Relaxed structures from a DFT study of the etch step (*O)2Si(OH)2 + HF(g) + H2O(g) → (*O)2SiF(OH) + H2O(g) + H2O(g) (HF replacing OH, with H2O as the proton's relay) on α-quartz SiO2(0001) with 9.7 geminal silanols per nm²

They can include metastable forms and reference structures, such as a clean host or a free molecule. Learned potentials proposed many of the starting structures, and made any amorphous part.

A slab (FH31O85Si35), relaxed in r2SCAN+rVV10 with the first 56 atoms held:
152
Lattice="12.8783 0 0 -6.4392 11.153 0 0 0 25" pbc="T T F"
O 4.898 0.035 6
H 0.004 0.703 6.009
O 0.299 1.628 6
H 8.283 2.296 6.009
O 8.578 3.221 6
H 3.683 3.89 6.009
O 3.978 4.815 6
H -0.916 5.483 6.009
O -0.621 6.408 6
H 7.363 7.076 6.009
O 7.658 8.001 6
H 2.764 8.669 6.009
O 3.058 9.595 6
H -1.836 10.263 6.009
H 6.634 0.006 6.192
H 2.035 1.599 6.192
H 10.314 3.192 6.192
H 5.714 4.786 6.192
H 1.115 6.379 6.192
H -3.484 7.972 6.192
H 4.794 9.565 6.192
O 7.541 0.274 6.441
O 2.942 1.867 6.441
O -1.658 3.46 6.441
O 6.621 5.053 6.441
O 2.022 6.647 6.441
O -2.578 8.24 6.441
O 5.701 9.833 6.441
Si 4.106 0.968 7.098
Si -0.493 2.562 7.098
Si 7.786 4.155 7.098
Si 3.187 5.748 7.098
Si -1.413 7.341 7.098
Si 6.866 8.935 7.098
Si 2.267 10.528 7.098
O 9.677 0.513 7.697
O 5.077 2.107 7.697
O 0.478 3.7 7.697
O 8.757 5.293 7.697
O 4.157 6.887 7.697
O -0.442 8.48 7.697
O -5.042 10.073 7.697
O -0.869 1.538 8.291
O 7.41 3.131 8.291
O 2.81 4.724 8.291
O -1.789 6.317 8.291
O 6.49 7.911 8.291
O 1.891 9.504 8.291
O -2.709 11.097 8.291
Si 10.744 0.739 8.89
Si 6.144 2.333 8.89
Si 1.545 3.926 8.89
Si -3.054 5.519 8.89
Si 5.225 7.113 8.89
Si 0.625 8.706 8.89
Si -3.974 10.299 8.89
O 6.611 0.913 9.493
O 2.022 2.516 9.507
O 10.29 4.096 9.484
O 5.695 5.692 9.482
O 1.093 7.286 9.485
O -3.492 8.884 9.489
O 4.804 10.47 9.459
O 10.068 1.565 10.098
O 5.46 3.165 10.092
O 0.857 4.773 10.092
O 9.159 6.362 10.1
O 4.532 7.941 10.085
O -0.054 9.538 10.098
O -4.66 11.137 10.088
Si 1.741 1.471 10.709
Si 10.019 3.062 10.696
Si 5.418 4.659 10.692
Si 0.827 6.265 10.708
Si -3.761 7.856 10.706
Si 4.49 9.442 10.663
Si -0.109 11.031 10.703
O 3.021 9.687 11.275
O 4.872 0.071 11.369
O 0.282 1.685 11.369
O 8.556 3.253 11.355
O 3.968 4.862 11.37
O -0.599 6.512 11.428
O 7.655 8.07 11.364
O 7.457 0.112 11.842
O -1.722 3.305 11.82
O 6.562 4.894 11.809
O 1.985 6.504 11.812
O -2.628 8.104 11.835
O 5.598 9.653 11.819
O 2.87 1.679 11.85
Si 2.345 10.576 12.441
Si 4.164 0.975 12.508
Si -0.424 2.62 12.484
Si 7.853 4.194 12.465
Si 3.27 5.808 12.482
Si -1.339 7.433 12.539
Si 6.917 8.999 12.463
O 9.848 0.518 12.959
O 5.233 2.06 13.031
O 0.649 3.71 12.994
O 8.936 5.277 12.961
O 4.351 6.892 12.985
O -4.941 10.143 12.956
O -0.313 8.534 13.121
O 1.971 9.665 13.713
O 3.715 0.105 13.799
O -0.879 1.783 13.79
O 7.397 3.372 13.777
O 2.813 4.982 13.792
O -1.832 6.566 13.81
O 6.512 8.154 13.784
Si 10.747 0.873 14.262
Si 6.167 2.456 14.295
Si 1.568 4.072 14.282
Si -3.054 5.621 14.273
Si 5.266 7.243 14.275
Si 0.723 8.84 14.334
Si -4.039 10.446 14.267
O 6.942 1.235 15.015
O 2.319 2.828 14.991
O -2.293 4.383 14.981
O 6.01 5.983 14.97
O 1.44 7.563 15.02
H -4.007 8.261 14.991
O -3.513 9.101 15.005
O 5.049 10.779 14.978
H 6.584 0.338 15.202
H 1.906 1.959 15.177
H 10.181 3.509 15.166
H 5.594 5.117 15.163
H 7.884 6.205 15.243
H 1.007 6.708 15.221
H 4.646 9.91 15.172
H 0.576 0.06 15.296
O 1.529 0.256 15.262
H 8.86 1.577 15.257
O 9.817 1.768 15.266
H 4.295 3.177 15.293
O 5.25 3.369 15.298
H -0.311 4.782 15.282
O 0.645 4.965 15.296
O 8.832 6.439 15.295
H 3.401 7.916 15.313
O 4.352 8.127 15.302
O -0.034 9.799 15.412
H -2.307 8.331 16.147
H 0.051 9.578 16.368
O -1.85 7.717 16.756
H -2.543 7.157 17.118
H -0.864 8.435 17.579
F -0.13 9.011 17.891

A slab (FH31O85Si35), relaxed in r2SCAN+rVV10 with the first 56 atoms held:
152
Lattice="12.8783 0 0 -6.4392 11.153 0 0 0 25" pbc="T T F"
O 4.898 0.035 6
H 0.004 0.703 6.009
O 0.299 1.628 6
H 8.283 2.296 6.009
O 8.578 3.221 6
H 3.683 3.89 6.009
O 3.978 4.815 6
H -0.916 5.483 6.009
O -0.621 6.408 6
H 7.363 7.076 6.009
O 7.658 8.001 6
H 2.764 8.669 6.009
O 3.058 9.595 6
H -1.836 10.263 6.009
H 6.634 0.006 6.192
H 2.035 1.599 6.192
H 10.314 3.192 6.192
H 5.714 4.786 6.192
H 1.115 6.379 6.192
H -3.484 7.972 6.192
H 4.794 9.565 6.192
O 7.541 0.274 6.441
O 2.942 1.867 6.441
O -1.658 3.46 6.441
O 6.621 5.053 6.441
O 2.022 6.647 6.441
O -2.578 8.24 6.441
O 5.701 9.833 6.441
Si 4.106 0.968 7.098
Si -0.493 2.562 7.098
Si 7.786 4.155 7.098
Si 3.187 5.748 7.098
Si -1.413 7.341 7.098
Si 6.866 8.935 7.098
Si 2.267 10.528 7.098
O 9.677 0.513 7.697
O 5.077 2.107 7.697
O 0.478 3.7 7.697
O 8.757 5.293 7.697
O 4.157 6.887 7.697
O -0.442 8.48 7.697
O -5.042 10.073 7.697
O -0.869 1.538 8.291
O 7.41 3.131 8.291
O 2.81 4.724 8.291
O -1.789 6.317 8.291
O 6.49 7.911 8.291
O 1.891 9.504 8.291
O -2.709 11.097 8.291
Si 10.744 0.739 8.89
Si 6.144 2.333 8.89
Si 1.545 3.926 8.89
Si -3.054 5.519 8.89
Si 5.225 7.113 8.89
Si 0.625 8.706 8.89
Si -3.974 10.299 8.89
O 6.606 0.912 9.49
O 2.029 2.512 9.491
O 10.315 4.097 9.465
O 5.692 5.691 9.485
O 1.1 7.292 9.498
O -3.505 8.877 9.486
O 4.778 10.472 9.483
O 10.054 1.569 10.088
O 5.467 3.166 10.097
O 0.86 4.764 10.089
O 9.15 6.347 10.099
O 4.54 7.943 10.092
O -0.06 9.549 10.094
O -4.64 11.141 10.099
Si 1.765 1.483 10.708
Si 10.015 3.069 10.672
Si 5.413 4.661 10.698
Si 0.825 6.253 10.706
Si -3.775 7.843 10.697
Si 4.496 9.438 10.69
Si -0.095 11.04 10.711
O 8.55 3.305 11.303
O 4.914 0.113 11.43
O 0.307 1.699 11.374
O 3.957 4.858 11.367
O -0.632 6.47 11.374
O 7.639 8.034 11.354
O 3.044 9.643 11.362
O 7.503 0.128 11.813
O 2.903 1.722 11.834
O -1.745 3.286 11.816
O 6.547 4.905 11.825
O 1.961 6.474 11.836
O -2.641 8.086 11.825
O 5.635 9.666 11.814
Si 7.866 4.222 12.444
Si 4.187 1.046 12.54
Si -0.426 2.637 12.469
Si 3.251 5.771 12.501
Si -1.338 7.405 12.489
Si 6.929 8.968 12.464
Si 2.352 10.587 12.479
O 8.935 5.32 12.949
O 9.878 0.515 12.977
O 0.594 3.778 12.963
O 4.325 6.858 13.017
O -0.272 8.498 13.003
O -4.871 10.061 12.959
O 5.237 2.129 13.104
O 7.472 3.354 13.74
O 3.684 0.187 13.818
O -0.846 1.791 13.787
O 2.802 4.92 13.798
O -1.795 6.57 13.797
O 6.49 8.144 13.782
O 1.907 9.752 13.788
Si 10.787 0.878 14.268
Si 6.258 2.463 14.326
Si 1.51 4.072 14.274
Si -3.049 5.659 14.258
Si 5.249 7.235 14.292
Si 0.662 8.846 14.285
Si -3.979 10.394 14.264
O 7.028 1.18 14.948
O 2.106 2.762 14.989
O -2.321 4.405 14.973
O 6.013 6.011 15.019
O 1.415 7.596 14.982
O -3.239 9.164 15.008
O 5.109 10.773 14.961
H 1.627 1.93 15.109
H 6.578 0.365 15.241
H 10.151 3.537 15.163
H 5.642 5.132 15.247
H 1.005 6.724 15.167
H -3.632 8.276 15.151
H 4.694 9.906 15.152
H -5.948 11.009 15.188
O 1.451 0.039 15.302
H 8.908 1.539 15.281
O 9.863 1.746 15.295
H -0.33 4.835 15.287
O 0.623 5.028 15.269
H 7.942 6.354 15.257
O 8.897 6.554 15.264
H 3.38 7.966 15.282
O 4.336 8.154 15.294
H -1.202 9.574 15.295
O -0.244 9.732 15.318
O 5.507 3.396 15.429
H 4.952 2.898 16.055
F 4.666 1.319 16.856
H 2.066 0.128 16.957
H 3.854 0.921 17.241
O 2.627 0.276 17.747
H -3.636 10.557 18.113

A slab (FH31O85Si35), relaxed in r2SCAN+rVV10 with the first 56 atoms held:
152
Lattice="12.8783 0 0 -6.4392 11.153 0 0 0 25" pbc="T T F"
O 4.898 0.035 6
H 0.004 0.703 6.009
O 0.299 1.628 6
H 8.283 2.296 6.009
O 8.578 3.221 6
H 3.683 3.89 6.009
O 3.978 4.815 6
H -0.916 5.483 6.009
O -0.621 6.408 6
H 7.363 7.076 6.009
O 7.658 8.001 6
H 2.764 8.669 6.009
O 3.058 9.595 6
H -1.836 10.263 6.009
H 6.634 0.006 6.192
H 2.035 1.599 6.192
H 10.314 3.192 6.192
H 5.714 4.786 6.192
H 1.115 6.379 6.192
H -3.484 7.972 6.192
H 4.794 9.565 6.192
O 7.541 0.274 6.441
O 2.942 1.867 6.441
O -1.658 3.46 6.441
O 6.621 5.053 6.441
O 2.022 6.647 6.441
O -2.578 8.24 6.441
O 5.701 9.833 6.441
Si 4.106 0.968 7.098
Si -0.493 2.562 7.098
Si 7.786 4.155 7.098
Si 3.187 5.748 7.098
Si -1.413 7.341 7.098
Si 6.866 8.935 7.098
Si 2.267 10.528 7.098
O 9.677 0.513 7.697
O 5.077 2.107 7.697
O 0.478 3.7 7.697
O 8.757 5.293 7.697
O 4.157 6.887 7.697
O -0.442 8.48 7.697
O -5.042 10.073 7.697
O -0.869 1.538 8.291
O 7.41 3.131 8.291
O 2.81 4.724 8.291
O -1.789 6.317 8.291
O 6.49 7.911 8.291
O 1.891 9.504 8.291
O -2.709 11.097 8.291
Si 10.744 0.739 8.89
Si 6.144 2.333 8.89
Si 1.545 3.926 8.89
Si -3.054 5.519 8.89
Si 5.225 7.113 8.89
Si 0.625 8.706 8.89
Si -3.974 10.299 8.89
O 6.619 0.912 9.482
O 2.007 2.503 9.486
O 10.298 4.103 9.495
O 5.693 5.692 9.485
O 1.1 7.287 9.485
O -3.485 8.879 9.47
O 4.777 10.475 9.489
O 10.058 1.578 10.092
O 5.468 3.167 10.096
O 0.863 4.76 10.093
O 9.146 6.356 10.093
O 4.552 7.95 10.097
O -0.057 9.539 10.093
O -4.651 11.128 10.1
Si 1.742 1.471 10.7
Si 10.022 3.069 10.706
Si 5.424 4.662 10.701
Si 0.821 6.254 10.696
Si -3.766 7.854 10.686
Si 4.509 9.443 10.703
Si -0.099 11.033 10.693
O 7.654 8.083 11.335
O 4.885 0.091 11.36
O 0.29 1.664 11.384
O 8.579 3.293 11.394
O 3.969 4.866 11.373
O -0.634 6.466 11.364
O 3.051 9.645 11.372
O 7.479 0.112 11.817
O 2.885 1.716 11.818
O -1.713 3.285 11.831
O 6.565 4.905 11.821
O 1.958 6.482 11.822
O -2.634 8.091 11.815
O 5.646 9.688 11.827
Si 4.186 1.032 12.474
Si -0.42 2.598 12.497
Si 7.862 4.235 12.501
Si 3.258 5.802 12.486
Si -1.336 7.406 12.479
Si 6.95 8.988 12.472
Si 2.334 10.577 12.48
O 9.844 0.519 12.987
O 5.26 2.123 12.977
O 0.649 3.687 13.009
O 8.914 5.338 13.021
O 4.316 6.9 12.995
O -0.263 8.501 12.978
O -4.867 10.076 13.014
O 6.503 8.115 13.745
O 3.74 0.202 13.786
O -0.872 1.755 13.807
O 7.403 3.397 13.806
O 2.809 4.965 13.794
O -1.776 6.576 13.79
O 1.893 9.754 13.797
Si 10.722 0.898 14.288
Si 6.159 2.479 14.279
Si 1.562 4.067 14.293
Si -3.024 5.68 14.302
Si 5.249 7.254 14.278
Si 0.639 8.85 14.28
Si -3.934 10.439 14.29
O 6.913 1.229 14.981
O 2.304 2.826 15.021
O -2.257 4.41 14.959
O 5.926 5.997 15.02
O 1.381 7.6 14.989
O -3.159 9.214 15.002
H 4.601 9.869 15.083
O 4.942 10.8 15.094
H 6.505 0.361 15.175
H 1.908 1.945 15.176
H 10.189 3.561 15.174
H 5.511 5.129 15.186
H 0.973 6.733 15.182
H 3.377 8.01 15.247
O 4.327 8.221 15.238
H -5.811 11.15 15.232
O 1.575 0.198 15.292
H 8.853 1.63 15.277
O 9.809 1.824 15.276
H 4.264 3.149 15.275
O 5.218 3.347 15.294
H -0.323 4.783 15.263
O 0.634 4.967 15.294
H -3.62 8.426 15.347
H -1.238 9.555 15.282
O -0.282 9.75 15.287
H 8.037 6.436 15.43
O 8.997 6.554 15.369
F 7.255 8.498 16.472
H 5.438 10.651 16.921
H 6.758 9.143 16.994
O 5.919 10.253 17.668
H 6.47 10.952 18.032
